Relaxed structures from a DFT study of interstitial H near the interface of Si3N4 on Si(001)

They can include metastable forms and reference structures, such as a clean host or a free molecule. Learned potentials proposed many of the starting structures, and made any amorphous part.

A periodic cell (H19N72Si163, net moment 1 μB), relaxed in r2SCAN:
254
Lattice="11.5491 0 0 0 11.5491 0 0.5542 0.4135 28.1478" pbc="T T T"
N 6.867 3.529 0.031
Si 6.571 8.948 0.048
N 11.409 5.028 0.089
N 6.569 10.636 0.129
H 0.113 5.993 0.267
N 4.043 3.935 0.465
N 4.166 0.222 0.578
Si 9.723 0.459 0.796
Si 9.932 4.559 0.981
Si 9.727 8.467 0.975
Si 2.485 3.462 1.145
Si 5.645 3.799 1.214
Si 2.557 11.52 1.241
Si 2.818 7.728 1.323
Si 5.655 11.415 1.416
Si 5.213 7.836 1.545
Si 9.973 2.372 2.215
Si 2.129 5.667 2.338
Si 9.775 6.392 2.375
Si 5.887 5.81 2.504
Si 9.635 10.209 2.48
Si 5.996 1.92 2.576
Si 2.168 9.639 2.576
Si 2.272 1.809 2.704
Si 5.719 9.678 2.931
Si 8.039 2.171 3.718
Si 0.19 6.062 3.696
Si 0.205 2.156 3.784
Si 7.874 6.056 3.764
Si 0.102 9.891 3.763
Si 3.968 5.777 3.883
Si 7.828 9.855 3.949
Si 4.149 1.938 4.053
Si 3.842 9.74 4.219
Si 0.184 4.117 5.104
Si 7.929 4.088 5.11
Si 0.17 7.933 5.134
Si 0.166 0.234 5.186
Si 7.891 0.282 5.214
Si 7.853 7.891 5.232
Si 4.046 3.935 5.297
Si 3.95 7.705 5.314
Si 4.004 0.13 5.488
Si 9.827 4.071 6.507
Si 9.809 7.865 6.539
Si 9.807 0.197 6.583
Si 2.062 4.041 6.558
Si 6.02 4.042 6.554
Si 5.932 7.846 6.591
Si 2.021 7.855 6.607
Si 2.011 0.214 6.68
Si 6.013 0.199 6.675
Si 9.81 2.165 7.904
Si 9.813 5.959 7.928
Si 9.798 9.784 7.918
Si 2.036 2.164 7.979
Si 5.975 2.159 7.972
Si 2.052 5.942 7.953
Si 5.967 5.942 7.953
Si 2.063 9.78 7.962
Si 5.97 9.769 7.958
Si 4.005 2.169 9.286
Si 7.909 2.166 9.305
Si 11.681 2.165 9.339
Si 11.709 5.943 9.331
Si 4.006 5.971 9.278
Si 7.888 5.962 9.303
Si 4.018 9.792 9.286
Si 7.888 9.758 9.313
Si 11.697 9.762 9.317
Si 4.01 0.198 10.582
Si 7.892 0.195 10.583
Si 11.697 0.181 10.598
Si 3.994 4.084 10.672
Si 7.883 4.08 10.705
Si 11.718 4.071 10.74
Si 7.874 7.846 10.713
Si 11.705 7.847 10.713
Si 4.006 7.87 10.678
Si 2.08 0.212 11.922
Si 5.953 0.235 11.899
Si 5.915 4.107 12.028
Si 9.793 11.681 11.956
Si 2.114 4.097 12.098
Si 9.797 4.078 12.087
Si 9.788 7.797 12.092
Si 2.091 7.879 12.075
Si 5.922 7.869 12.063
Si 2.146 2.09 13.323
Si 5.908 2.137 13.285
Si 9.816 2.064 13.264
Si 9.796 9.767 13.343
Si 2.069 9.884 13.32
Si 5.974 9.895 13.269
Si 2.11 6.001 13.543
Si 5.899 5.964 13.511
Si 9.796 5.929 13.581
Si 7.862 2.013 14.526
Si 11.736 2.026 14.594
Si 4.045 10.082 14.568
Si 4.049 2.151 14.731
Si 7.864 9.739 14.665
Si 11.705 9.791 14.709
Si 7.801 5.858 14.905
Si 11.75 5.939 14.978
Si 4.018 6.084 14.983
H 2.247 4.132 15.265
Si 7.857 11.709 15.922
Si 4.125 8.285 15.962
Si 11.639 11.732 16.023
Si 7.849 3.747 16.055
Si 11.649 3.794 16.097
Si 3.491 3.97 16.137
Si 7.779 7.868 16.138
Si 4.032 0.313 16.16
Si 11.835 7.987 16.239
H 9.602 9.789 17.147
Si 9.678 0.672 17.298
Si 9.752 3.144 17.294
Si 9.742 8.3 17.313
Si 2.357 8.675 17.396
Si 6.058 11.664 17.412
Si 1.986 11.788 17.408
Si 5.917 8.507 17.46
Si 6.264 3.113 17.701
Si 1.709 3.293 17.749
N 6.092 10.096 18.196
N 2.108 10.243 18.262
N 6.387 1.475 18.511
N 1.601 1.628 18.502
N 2.774 7.417 18.538
H 6.369 6.6 18.743
N 5.658 7.328 18.709
N 9.802 3.985 18.888
H 11.59 7.175 18.909
H 6.821 10.057 18.921
N 6.678 4.294 18.963
N 1.32 4.52 18.959
N 4.022 5.065 19.431
Si 4.184 6.799 19.392
Si 9.923 11.143 19.418
Si 1.365 7.319 19.543
N 11.131 9.88 19.455
Si 9.823 8.701 19.624
Si 8.242 4.051 19.708
Si 11.325 4.238 19.778
Si 1.248 10.138 19.798
Si 0.771 1.35 20.075
N 8.745 10.061 20.133
Si 5.372 4.261 20.182
N 10.659 0.85 20.261
Si 6.463 1.646 20.265
Si 2.478 4.875 20.267
H 10.039 1.631 20.449
N 1.65 8.721 20.548
N 7.849 2.606 20.658
N 5.126 2.661 20.698
N 0.499 2.911 20.672
N 1.762 6.321 20.82
N 1.594 11.521 20.822
H 4.022 10.238 20.88
N 9.305 7.747 20.997
N 8.405 5.041 21.115
H 6.125 8.619 21.084
N 4.175 7.153 21.172
N 10.963 5.061 21.286
N 6.018 0.535 21.541
Si 2.6 7.714 21.529
H 6.534 5.75 21.591
Si 8.356 9.199 21.612
N 5.789 5.067 21.658
Si 9.61 6.143 21.701
N 3.102 4.354 21.813
N 6.63 9.192 21.759
N 4.001 10.38 21.892
Si 8.311 3.585 22.028
Si 11.261 3.481 22.063
Si 4.898 1.773 22.167
Si 4.302 5.684 22.206
Si 2.664 11.457 22.237
Si 5.712 10.547 22.314
N 3.183 1.558 22.372
N 9.799 2.779 22.413
H 11.606 8.761 22.494
Si 2.519 3.091 22.843
H 11.037 11.564 22.806
N 11.321 7.964 23.052
N 2.429 8.068 23.116
N 0.836 3.026 23.227
N 8.979 9.53 23.24
N 9.308 6.408 23.435
N 8 3.798 23.737
N 5.454 2.021 23.823
Si 9.834 8.076 23.841
N 2.112 10.825 23.814
N 10.907 11.515 23.817
N 8.235 0.933 23.867
Si 9.116 2.404 23.929
N 4.237 5.935 23.912
Si 1.12 7.418 23.931
N 6.065 10.807 24.02
N 1.373 5.775 24.084
Si 9.243 11.071 24.185
H 4.452 7.91 24.25
Si 2.683 9.234 24.323
N 3.099 3.519 24.378
Si 6.6 0.868 24.45
H 0.612 5.262 24.52
Si 8.407 5.32 24.496
Si 2.841 5.193 24.742
N 4.316 8.81 24.701
Si 11.995 2.731 24.85
Si 0.815 11.53 24.779
N 7.057 6.295 24.895
Si 5.509 5.633 25.02
N 10.289 2.495 25.096
Si 4.482 2.788 25.074
N 1.418 8.418 25.329
Si 5.569 9.756 25.303
N 1.309 1.476 25.538
N 10.112 8.389 25.563
N 5.252 4.133 25.795
N 11.959 4.079 25.902
N 8.826 10.829 25.863
N 9.132 4.881 26.026
N 6.588 0.999 26.194
N 11.907 10.703 26.151
N 3.938 1.724 26.319
Si 10.322 3.717 26.265
N 6.995 8.833 26.291
Si 11.68 9.025 26.268
Si 8.834 9.218 26.362
N 2.824 5.334 26.483
Si 6.779 7.07 26.452
N 4.758 10.569 26.534
N 5.202 6.515 26.57
Si 2.319 1.712 26.943
Si 5.048 0.626 27.006
H 4.044 10.032 27.008
Si 8.015 11.934 27.035
Si 4.45 5.059 27.071
Si 1.427 4.574 27.158
H 10.291 3.259 27.651
Si 8.594 5.081 27.691
N 7.799 6.579 27.699
Si 12.011 11.071 27.828
N 9.045 1.331 27.899
N 2.066 3.179 27.937
H 2.993 8.329 28.04
N 11.617 9.241 28.035
N 2.049 11.88 27.999
H 7.759 2.974 28.122
H 8.391 7.31 28.084
N 8.853 8.996 28.071

A periodic cell (H19N72Si163, net moment 1 μB), relaxed in r2SCAN:
254
Lattice="11.5491 0 0 0 11.5491 0 0.5542 0.4135 28.1478" pbc="T T T"
N 6.865 3.531 0.027
Si 6.566 8.951 0.041
N 11.404 5.029 0.09
N 6.561 10.639 0.12
H 0.112 5.992 0.273
N 4.041 3.934 0.463
N 4.161 0.225 0.571
Si 9.718 0.459 0.797
Si 9.926 4.559 0.978
Si 9.721 8.469 0.969
Si 2.483 3.461 1.144
Si 5.644 3.798 1.212
Si 2.553 11.52 1.235
Si 2.818 7.724 1.321
Si 5.65 11.415 1.41
Si 5.214 7.833 1.541
Si 9.97 2.37 2.216
Si 2.128 5.662 2.338
Si 9.772 6.391 2.373
Si 5.887 5.808 2.504
Si 9.634 10.206 2.481
Si 5.995 1.917 2.575
Si 2.167 9.636 2.57
Si 2.27 1.805 2.703
Si 5.717 9.677 2.925
Si 8.038 2.161 3.723
Si 0.188 6.053 3.695
Si 0.203 2.147 3.786
Si 7.874 6.049 3.766
Si 0.103 9.882 3.762
Si 3.968 5.77 3.883
Si 7.825 9.848 3.948
Si 4.148 1.929 4.053
Si 3.841 9.732 4.216
Si 0.184 4.108 5.107
Si 7.929 4.079 5.113
Si 0.172 7.923 5.134
Si 0.168 0.221 5.19
Si 7.893 0.268 5.222
Si 7.851 7.884 5.235
Si 4.047 3.926 5.298
Si 3.95 7.697 5.313
Si 4.006 0.12 5.49
Si 9.829 4.059 6.511
Si 9.811 7.855 6.538
Si 9.81 0.175 6.593
Si 2.063 4.029 6.561
Si 6.02 4.029 6.558
Si 2.023 7.842 6.609
Si 5.93 7.834 6.595
Si 2.014 0.199 6.686
Si 6.013 0.182 6.682
Si 9.812 2.148 7.906
Si 9.813 5.953 7.927
Si 9.808 9.759 7.937
Si 5.976 2.144 7.976
Si 2.039 2.15 7.983
Si 2.056 5.929 7.958
Si 5.967 5.929 7.958
Si 5.972 9.75 7.969
Si 2.067 9.761 7.97
Si 7.912 2.148 9.307
Si 4.008 2.151 9.293
Si 11.683 2.15 9.341
Si 4.008 5.947 9.289
Si 7.89 5.95 9.304
Si 11.709 5.935 9.33
Si 7.89 9.728 9.326
Si 11.712 9.737 9.341
Si 4.019 9.765 9.3
Si 4.016 0.176 10.586
Si 7.903 0.172 10.58
Si 11.706 0.168 10.608
Si 3.998 4.061 10.688
Si 7.885 4.067 10.701
Si 11.709 4.064 10.729
Si 4.015 7.839 10.698
Si 7.872 7.816 10.738
Si 11.728 7.816 10.746
Si 2.091 0.181 11.934
Si 5.965 0.189 11.893
Si 5.929 4.07 12.033
Si 9.798 11.668 11.961
Si 2.095 4.071 12.087
Si 9.796 4.071 12.085
Si 2.122 7.826 12.125
Si 5.916 7.819 12.102
Si 9.797 7.78 12.107
Si 2.106 2.075 13.313
Si 5.921 2.085 13.265
Si 9.805 2.058 13.26
Si 2.076 9.853 13.33
Si 5.975 9.862 13.277
Si 9.796 9.756 13.35
Si 2.137 5.921 13.601
Si 5.883 5.899 13.558
Si 9.802 5.914 13.594
H 4.077 3.844 14.104
Si 7.859 2.012 14.525
Si 11.719 2.017 14.591
Si 4.046 10.08 14.573
Si 4.022 2.358 14.676
Si 7.864 9.737 14.675
Si 11.707 9.777 14.711
Si 7.809 5.846 14.92
Si 11.762 5.925 14.989
Si 4.026 5.928 15.116
Si 7.856 11.718 15.923
Si 4.119 8.256 15.963
Si 11.637 11.723 16.019
Si 4.014 0.361 16.121
Si 7.863 3.739 16.073
Si 11.725 3.788 16.096
Si 7.769 7.868 16.148
Si 11.84 7.981 16.246
Si 3.99 3.812 16.695
H 9.61 9.789 17.137
Si 9.684 0.68 17.29
Si 9.799 3.155 17.282
Si 9.741 8.3 17.308
Si 2.362 8.692 17.393
Si 6.035 11.715 17.386
Si 1.982 11.803 17.4
Si 5.902 8.544 17.46
Si 6.187 3.211 17.663
Si 1.797 3.302 17.757
N 6.067 10.146 18.178
N 2.114 10.261 18.256
N 6.307 1.549 18.465
N 1.605 1.637 18.493
N 2.774 7.442 18.545
N 5.657 7.389 18.737
H 6.391 6.69 18.808
N 9.811 4.002 18.873
N 1.335 4.531 18.949
H 11.587 7.188 18.905
H 6.797 10.112 18.901
N 6.665 4.341 18.951
N 4.025 5.104 19.428
Si 4.184 6.842 19.404
N 11.134 9.894 19.442
Si 9.925 11.157 19.407
Si 1.359 7.342 19.54
Si 9.825 8.714 19.615
Si 8.238 4.072 19.677
Si 11.333 4.252 19.765
Si 1.248 10.157 19.791
Si 0.771 1.365 20.063
N 8.748 10.075 20.122
N 10.661 0.865 20.249
Si 6.433 1.686 20.223
Si 5.38 4.304 20.187
Si 2.475 4.901 20.264
H 10.039 1.645 20.435
N 1.642 8.741 20.548
N 7.838 2.623 20.62
N 5.118 2.707 20.698
N 0.503 2.926 20.661
N 1.752 6.341 20.818
N 1.592 11.538 20.815
H 4.013 10.261 20.869
N 9.303 7.762 20.988
H 6.135 8.669 21.035
N 8.402 5.052 21.092
N 4.164 7.176 21.182
N 10.96 5.072 21.274
N 6.003 0.562 21.506
Si 2.587 7.733 21.529
H 6.527 5.797 21.601
Si 8.355 9.216 21.601
N 5.788 5.107 21.663
Si 9.605 6.154 21.687
N 6.629 9.218 21.738
N 3.099 4.379 21.809
N 3.997 10.399 21.881
Si 11.256 3.492 22.049
Si 8.308 3.592 21.999
Si 4.894 1.797 22.154
Si 4.293 5.71 22.212
Si 2.661 11.475 22.231
Si 5.709 10.572 22.292
N 3.18 1.578 22.36
N 9.792 2.781 22.386
H 11.601 8.77 22.49
Si 2.514 3.11 22.833
H 11.033 11.57 22.799
N 11.315 7.974 23.049
N 2.42 8.082 23.116
N 0.83 3.042 23.217
N 8.973 9.539 23.231
N 9.298 6.418 23.421
N 7.997 3.808 23.711
N 5.449 2.034 23.813
Si 9.826 8.085 23.832
N 2.108 10.84 23.808
N 10.901 11.522 23.809
N 8.23 0.943 23.855
Si 9.111 2.414 23.906
N 4.226 5.949 23.916
Si 1.113 7.431 23.933
N 6.06 10.822 24.002
N 1.365 5.788 24.088
H 4.444 7.92 24.242
Si 9.237 11.08 24.177
Si 2.678 9.249 24.32
Si 6.596 0.881 24.441
N 3.091 3.53 24.372
H 0.602 5.275 24.522
Si 8.398 5.327 24.48
Si 2.832 5.203 24.744
N 4.311 8.822 24.692
Si 11.991 2.743 24.84
Si 0.808 11.54 24.773
N 7.049 6.301 24.886
Si 5.502 5.64 25.019
N 10.284 2.509 25.074
Si 4.475 2.796 25.066
N 1.414 8.433 25.328
Si 5.567 9.769 25.286
N 1.302 1.485 25.531
N 10.106 8.396 25.555
N 5.246 4.138 25.79
N 11.952 4.084 25.901
N 8.818 10.837 25.854
N 9.121 4.885 26.012
N 11.896 10.714 26.146
N 6.584 1.008 26.186
N 3.933 1.731 26.311
Si 10.312 3.722 26.251
N 6.991 8.839 26.28
Si 11.672 9.036 26.263
Si 6.775 7.076 26.444
Si 8.827 9.225 26.354
N 2.819 5.337 26.485
N 4.756 10.579 26.52
N 5.199 6.519 26.57
Si 2.314 1.716 26.938
Si 5.044 0.634 26.998
H 4.045 10.037 26.994
Si 8.009 11.938 27.029
Si 4.447 5.062 27.07
Si 1.422 4.575 27.158
H 10.267 3.255 27.634
Si 8.589 5.083 27.68
N 7.797 6.583 27.689
Si 12.005 11.076 27.824
N 9.041 1.329 27.898
N 2.062 3.181 27.936
H 2.991 8.321 28.038
N 11.61 9.247 28.029
N 2.044 11.883 27.992
H 7.759 2.976 28.119
H 8.389 7.312 28.076
N 8.848 9.002 28.063

A periodic cell (H19N72Si163, charge +1), relaxed in r2SCAN:
254
Lattice="11.5491 0 0 0 11.5491 0 0.5542 0.4135 28.1478" pbc="T T T"
N 6.864 3.53 0.026
Si 6.565 8.952 0.042
N 11.405 5.029 0.094
N 6.562 10.641 0.122
H 0.105 5.996 0.264
N 4.041 3.933 0.466
N 4.162 0.227 0.574
Si 9.719 0.461 0.793
Si 9.924 4.56 0.976
Si 9.719 8.471 0.971
Si 2.483 3.458 1.144
Si 5.645 3.798 1.211
Si 2.554 11.519 1.235
Si 2.818 7.723 1.319
Si 5.651 11.416 1.41
Si 5.213 7.834 1.541
Si 9.971 2.371 2.212
Si 2.129 5.662 2.335
Si 9.772 6.393 2.371
Si 5.889 5.809 2.501
Si 9.634 10.21 2.48
Si 5.998 1.918 2.574
Si 2.169 9.635 2.569
Si 2.271 1.803 2.703
Si 5.72 9.678 2.925
Si 8.042 2.163 3.718
Si 0.189 6.056 3.689
Si 0.204 2.148 3.781
Si 7.876 6.052 3.764
Si 0.104 9.885 3.756
Si 3.97 5.771 3.878
Si 7.829 9.849 3.947
Si 4.152 1.93 4.05
Si 3.844 9.734 4.213
Si 0.188 4.111 5.098
Si 7.935 4.081 5.107
Si 0.176 7.927 5.125
Si 0.17 0.223 5.184
Si 7.899 0.271 5.218
Si 7.858 7.887 5.232
Si 4.052 3.928 5.292
Si 3.956 7.698 5.307
Si 4.01 0.121 5.486
Si 6.026 4.034 6.548
Si 9.835 4.061 6.504
Si 9.821 7.86 6.533
Si 9.816 0.179 6.59
Si 2.067 4.033 6.551
Si 2.027 7.847 6.598
Si 5.936 7.839 6.587
Si 2.017 0.202 6.678
Si 6.019 0.185 6.675
Si 9.823 2.152 7.901
Si 2.06 5.935 7.944
Si 5.974 5.933 7.946
Si 9.828 5.955 7.917
Si 9.82 9.764 7.934
Si 5.984 2.149 7.965
Si 2.041 2.155 7.971
Si 2.072 9.764 7.959
Si 5.979 9.755 7.963
Si 4.014 2.157 9.273
Si 7.919 2.151 9.296
Si 11.694 2.153 9.339
Si 11.721 5.938 9.324
Si 4.013 5.964 9.268
Si 7.903 5.964 9.285
Si 7.899 9.724 9.317
Si 11.726 9.741 9.339
Si 4.023 9.767 9.289
Si 4.01 0.185 10.565
Si 7.93 0.173 10.566
Si 11.727 0.173 10.609
Si 3.997 4.072 10.655
Si 7.921 4.08 10.678
Si 11.729 4.067 10.727
Si 4.014 7.846 10.691
Si 7.879 7.817 10.735
Si 11.73 7.817 10.738
Si 2.112 0.187 11.946
Si 5.965 11.694 11.854
Si 5.936 4.155 11.978
Si 9.817 11.661 11.958
Si 2.123 4.104 12.088
Si 9.818 4.081 12.084
Si 2.119 7.832 12.114
Si 5.916 7.823 12.091
Si 9.802 7.782 12.101
Si 6.207 2.124 13.049
Si 9.873 2.059 13.241
Si 2.128 2.109 13.309
Si 2.067 9.85 13.329
Si 5.983 9.854 13.288
Si 9.802 9.753 13.35
Si 2.137 5.942 13.606
Si 5.886 5.919 13.572
Si 9.809 5.921 13.591
H 5.16 2.332 14.265
Si 7.96 2.015 14.539
Si 11.752 2.024 14.61
Si 4.04 10.018 14.563
Si 7.872 9.726 14.677
Si 11.705 9.774 14.718
Si 7.819 5.85 14.919
Si 3.752 2.21 15
Si 11.761 5.93 14.993
Si 4.017 5.942 15.121
Si 7.848 11.707 15.917
Si 4.116 8.233 15.989
Si 11.629 11.719 16.026
Si 7.86 3.749 16.073
Si 11.711 3.798 16.104
Si 7.772 7.863 16.155
Si 3.994 11.783 16.166
Si 11.835 7.98 16.254
Si 3.961 3.875 16.679
H 9.609 9.788 17.129
Si 9.672 0.678 17.294
Si 9.788 3.154 17.29
Si 9.739 8.301 17.319
Si 2.347 8.68 17.412
Si 6.036 11.706 17.396
Si 1.96 11.778 17.426
Si 5.91 8.531 17.473
Si 6.173 3.214 17.654
Si 1.776 3.313 17.764
N 6.089 10.137 18.177
N 2.092 10.243 18.277
N 1.61 1.639 18.493
N 6.286 1.552 18.455
N 2.763 7.432 18.556
N 5.648 7.38 18.744
N 9.802 3.999 18.872
N 6.651 4.334 18.942
H 6.394 6.697 18.852
H 11.58 7.18 18.911
H 6.813 10.101 18.907
N 1.324 4.534 18.955
N 4.014 5.098 19.432
Si 4.174 6.834 19.417
Si 9.915 11.153 19.419
N 11.119 9.89 19.452
Si 1.348 7.331 19.557
Si 9.81 8.713 19.625
Si 8.226 4.068 19.678
Si 11.322 4.251 19.773
Si 1.23 10.147 19.815
Si 0.77 1.365 20.072
N 8.733 10.075 20.126
N 10.656 0.872 20.233
Si 6.421 1.683 20.226
Si 5.368 4.299 20.191
Si 2.469 4.894 20.277
H 10.036 1.65 20.434
N 7.828 2.619 20.614
N 1.628 8.73 20.562
N 5.105 2.7 20.695
N 0.5 2.926 20.664
N 1.746 6.332 20.831
N 1.581 11.534 20.823
H 4.007 10.266 20.87
N 9.289 7.758 20.989
N 8.393 5.048 21.089
H 6.119 8.65 21.057
N 4.158 7.171 21.187
N 10.95 5.069 21.277
N 5.994 0.557 21.504
Si 2.582 7.727 21.543
H 6.526 5.786 21.606
Si 8.343 9.212 21.612
N 5.783 5.102 21.662
Si 9.595 6.151 21.691
N 6.618 9.213 21.745
N 3.098 4.371 21.815
N 3.989 10.395 21.884
Si 8.302 3.587 22
Si 11.25 3.488 22.056
Si 4.886 1.793 22.158
Si 4.29 5.703 22.221
Si 2.656 11.471 22.242
Si 5.7 10.569 22.298
N 3.172 1.574 22.362
N 9.786 2.773 22.382
H 11.599 8.776 22.509
Si 2.509 3.105 22.842
H 11.032 11.563 22.803
N 11.311 7.969 23.052
N 2.417 8.078 23.127
N 0.825 3.039 23.221
N 8.969 9.537 23.233
N 9.291 6.416 23.422
N 7.994 3.806 23.709
N 5.445 2.033 23.812
Si 9.823 8.082 23.837
N 2.103 10.835 23.814
N 10.897 11.52 23.813
N 8.226 0.941 23.854
Si 9.108 2.41 23.907
N 4.223 5.946 23.921
Si 1.107 7.427 23.941
N 6.055 10.822 24.004
N 1.361 5.784 24.091
H 4.443 7.92 24.248
Si 9.233 11.079 24.18
Si 2.674 9.245 24.33
Si 6.592 0.88 24.444
N 3.087 3.527 24.377
H 0.6 5.271 24.528
Si 8.393 5.325 24.483
N 4.309 8.821 24.698
Si 11.988 2.741 24.845
Si 2.828 5.201 24.75
Si 0.803 11.537 24.779
N 7.046 6.301 24.888
Si 5.5 5.639 25.023
N 10.28 2.509 25.074
Si 4.472 2.795 25.07
N 1.409 8.429 25.335
Si 5.564 9.768 25.292
N 1.298 1.483 25.535
N 10.102 8.394 25.559
N 5.244 4.137 25.793
N 11.95 4.083 25.904
N 8.815 10.836 25.856
N 9.118 4.885 26.012
N 6.582 1.009 26.187
N 11.892 10.711 26.15
N 3.93 1.729 26.314
Si 10.309 3.723 26.253
N 6.988 8.84 26.284
Si 11.668 9.034 26.269
Si 6.772 7.076 26.447
Si 8.825 9.224 26.356
N 2.817 5.336 26.489
N 4.755 10.578 26.525
N 5.197 6.518 26.573
Si 2.312 1.715 26.94
Si 5.043 0.634 27
H 4.042 10.038 26.998
Si 8.008 11.94 27.029
Si 4.446 5.061 27.073
Si 1.42 4.574 27.161
H 10.266 3.259 27.637
Si 8.586 5.084 27.681
N 7.795 6.584 27.692
Si 12.004 11.075 27.828
N 9.041 1.332 27.897
N 2.06 3.179 27.939
H 2.99 8.322 28.037
N 11.61 9.246 28.035
N 2.044 11.881 27.995
H 7.757 2.976 28.116
H 8.389 7.313 28.077
N 8.847 9.002 28.066
